Relaxed structures: Y4N3

Hydrostatic pressure was applied to Y4N3. The atoms and the lattice relaxed at each pressure.

Y4N3 (R-3m), relaxed in r2SCAN (VASP):
{"group": "R-3m", "cell": {"a": 3.488, "c": 34.576}, "sites": [["N", "3a", 0, 0, 0], ["N", "6c", 0, 0, 0.2495], ["Y", "6c", 0, 0, 0.1188], ["Y", "6c", 0, 0, 0.3727]]}

Y4N3 (R-3m), relaxed in PBEsol (VASP):
{"group": "R-3m", "cell": {"a": 3.457, "c": 34.23}, "sites": [["N", "3a", 0, 0, 0], ["N", "6c", 0, 0, 0.2492], ["Y", "6c", 0, 0, 0.119], ["Y", "6c", 0, 0, 0.3727]]}

Y4N3 (R-3m), at 4 GPa, relaxed in r2SCAN (VASP):
{"group": "R-3m", "cell": {"a": 3.454, "c": 34.125}, "sites": [["N", "3a", 0, 0, 0], ["N", "6c", 0, 0, 0.2491], ["Y", "6c", 0, 0, 0.1197], ["Y", "6c", 0, 0, 0.373]]}

Y4N3 (R-3m), at 4 GPa, relaxed in PBEsol (VASP):
{"group": "R-3m", "cell": {"a": 3.424, "c": 33.781}, "sites": [["N", "3a", 0, 0, 0], ["N", "6c", 0, 0, 0.2489], ["Y", "6c", 0, 0, 0.1199], ["Y", "6c", 0, 0, 0.373]]}

Y4N3 (R-3m), at 8 GPa, relaxed in r2SCAN (VASP):
{"group": "R-3m", "cell": {"a": 3.424, "c": 33.74}, "sites": [["N", "3a", 0, 0, 0], ["N", "6c", 0, 0, 0.2488], ["Y", "6c", 0, 0, 0.1204], ["Y", "6c", 0, 0, 0.3733]]}

Y4N3 (R-3m), at 8 GPa, relaxed in PBEsol (VASP):
{"group": "R-3m", "cell": {"a": 3.394, "c": 33.4}, "sites": [["N", "3a", 0, 0, 0], ["N", "6c", 0, 0, 0.2486], ["Y", "6c", 0, 0, 0.1206], ["Y", "6c", 0, 0, 0.3733]]}

Y4N3 (R-3m), at 16 GPa, relaxed in r2SCAN (VASP):
{"group": "R-3m", "cell": {"a": 3.373, "c": 33.109}, "sites": [["N", "3a", 0, 0, 0], ["N", "6c", 0, 0, 0.2483], ["Y", "6c", 0, 0, 0.1215], ["Y", "6c", 0, 0, 0.3737]]}

Y4N3 (R-3m), at 16 GPa, relaxed in PBEsol (VASP):
{"group": "R-3m", "cell": {"a": 3.343, "c": 32.774}, "sites": [["N", "3a", 0, 0, 0], ["N", "6c", 0, 0, 0.248], ["Y", "6c", 0, 0, 0.1217], ["Y", "6c", 0, 0, 0.3737]]}
